Relaxed structures from a DFT study of gaseous Co(SiCl3); name: (trichlorosilyl)cobalt

They can include metastable forms and fragments. An ion may have rearranged or come apart. Learned potentials proposed many of the starting structures.

The neutral form of Co(SiCl3) (3 Cl, 1 Co and 1 Si atoms, triplet), relaxed in ωB97X-D3(BJ):
5
pbc="F F F"
Co 1.007 -1.383 1.571
Cl 0.846 1.869 -0.07
Si 0.023 -0.027 0.029
Cl 0.117 -0.748 -1.908
Cl -1.992 0.288 0.378

The cation of Co(SiCl3) (3 Cl, 1 Co and 1 Si atoms, charge +1, quartet), relaxed in ωB97X-D3(BJ):
5
pbc="F F F"
Co 0.499 0.84 -1.846
Cl -0.991 1.491 -0.121
Si 0.157 -0.313 0.11
Cl -1.06 -1.883 0.2
Cl 1.395 -0.134 1.656

The anion of Co(SiCl3) (3 Cl, 1 Co and 1 Si atoms, charge -1, quartet), relaxed in ωB97X-D3(BJ):
5
pbc="F F F"
Co 1.083 -1.517 1.657
Cl 0.806 1.916 -0.111
Si 0.061 -0.075 0.088
Cl 0.069 -0.668 -1.964
Cl -2.019 0.344 0.33
